Orthorhombic ZnGaSnBi3 from first principles

ZnGaSnBi3 was built from ZnGaSnSb3 (Imm2; itself a constructed crystal) by replacing Sb by Bi.

Method
The geometry is from r2SCAN (our DFT code, 500 eV cutoff) under symmetry constraints. Values from PBEsol (our DFT code), the machine-learned potential PET-OMAD-S and the hybrid HISS (our DFT code) follow a separate relaxation.

Computing times, on virtual CPUs of a shared Intel Xeon server
Method | k-points | One run
r2SCAN (our DFT code) | 9×9×9 | 5.5 min on 4 CPUs
PBEsol (our DFT code) | 9×9×9 | 4.9 min on 2 CPUs
r2SCAN+D3(BJ) (our DFT code) | 9×9×9 | 4.3 min on 2 CPUs
HSE06 (our DFT code) | 9×9×9 | 4.2 min on 16 CPUs
HISS (our DFT code) | 9×9×9 | 5.3 min on 16 CPUs
PET-OMAD-S | n/a | under 1 s on 1 CPU
One run is the wall time to compute the 6-atom cell from scratch, at fixed geometry with those k-points, plus any analysis of its bands, orbitals and charges, which differs between methods.

HISS tends to make a metal's bands too wide and its moments too large, so a GGA is often nearer to measurement. HISS is a doubly range-separated hybrid on PBE, with exact exchange only at middle range. The density of states is a broadened average over interpolated bands, and can be 20% or more from the value at the Fermi level itself.

Structure
The crystal is orthorhombic (Imm2). Its primitive cell in JSON:
{"lattice_angstrom": [[-4.5857, 0.0, 0.0], [0.0, 4.6148, 0.0], [2.2929, -2.3074, -9.6203]], "species": ["Zn", "Ga", "Sn", "Bi", "Bi", "Bi"], "fractional": [[0.9998, 0.9998, 0.9997], [0.6536, 0.6536, 0.3072], [0.3305, 0.3305, 0.6611], [0.7352, 0.2352, 0.4704], [0.424, 0.924, 0.8479], [0.0741, 0.5741, 0.1482]]}

Stability
At 0 K, PBEsol finds no imaginary vibration at the zone centre. In r2SCAN it is unstable against its elements.

Properties
Property | r2SCAN | PBEsol | PET-OMAD-S | HISS
Formation energy (eV/atom) | 0.050 | 0.112 | 0.101 | n/a
Volume per atom (Å³) | 33.93 | 33.43 | 33.31 | 33.25
Bulk modulus (GPa) | 41 | 40 | 39 | n/a
Density of states at E_F (states/eV per atom) | 0.11 | 0.15 | n/a | 0.04
Shear modulus (GPa) | 19 | 17 | 14 | n/a
Debye temperature from elasticity (K) | 168 | 157 | 143 | n/a

It has no band gap in r2SCAN. It has none in HSE06 or HISS either. BEEF-vdW in the program VASP disagrees on the volume per atom, giving 36.61 Å³.